Relaxed point defects in BaPtSb (P63/mmc)

Each is one defect in a periodic cell, named by the atoms that it adds and removes. Nearby atoms may have rearranged, and its site needn't be the most stable one. Unless it was free, the lattice is the bulk crystal's, which may come from another functional.

One Ba vacancy (Ba17Pt18Sb18, net moment 2.2 μB), relaxed in r2SCAN:
53
Lattice="0 0 9.9215 13.7043 0 0 -6.8522 11.8683 0" pbc="T T T"
Ba 4.55 0 0
Ba 9.155 0 0
Ba -2.275 3.94 0
Ba 2.275 3.94 0
Ba -4.577 7.928 0
Ba 0 7.912 0.036
Ba 4.577 7.928 0
Sb 2.181 1.259 2.375
Sb 11.523 1.259 2.375
Pt 4.464 2.577 2.444
Pt 9.24 2.577 2.444
Pt -2.336 6.563 2.427
Pt 2.336 6.563 2.427
Pt 6.852 6.714 2.444
Sb 6.852 9.35 2.375
Pt 0 10.61 2.427
Sb 6.852 1.371 2.495
Sb 4.613 5.249 2.495
Sb 9.091 5.249 2.495
Sb 0 5.323 2.514
Sb -2.242 9.207 2.514
Sb 2.242 9.207 2.514
Pt 0 2.705 2.617
Pt -4.51 10.516 2.617
Pt 4.51 10.516 2.617
Ba 6.852 3.956 4.943
Ba 0 0 4.961
Ba 4.555 0 4.961
Ba 9.149 0 4.961
Ba -2.277 3.945 4.961
Ba 2.277 3.945 4.961
Ba -4.575 7.924 4.961
Ba 0 7.912 4.978
Ba 4.575 7.924 4.961
Pt 2.342 1.352 7.304
Pt 11.362 1.352 7.304
Pt 6.852 9.163 7.304
Sb 4.61 2.661 7.408
Sb 9.095 2.661 7.408
Sb 6.852 6.545 7.408
Sb -2.239 6.619 7.426
Sb 2.239 6.619 7.426
Sb 0 10.498 7.426
Pt 6.852 1.258 7.494
Sb 0 2.518 7.547
Pt 0 5.155 7.477
Pt 4.516 5.305 7.494
Pt 9.188 5.305 7.494
Pt -2.388 9.291 7.477
Pt 2.388 9.291 7.477
Sb -4.671 10.609 7.547
Sb 4.671 10.609 7.547
Ba 6.852 3.956 9.886
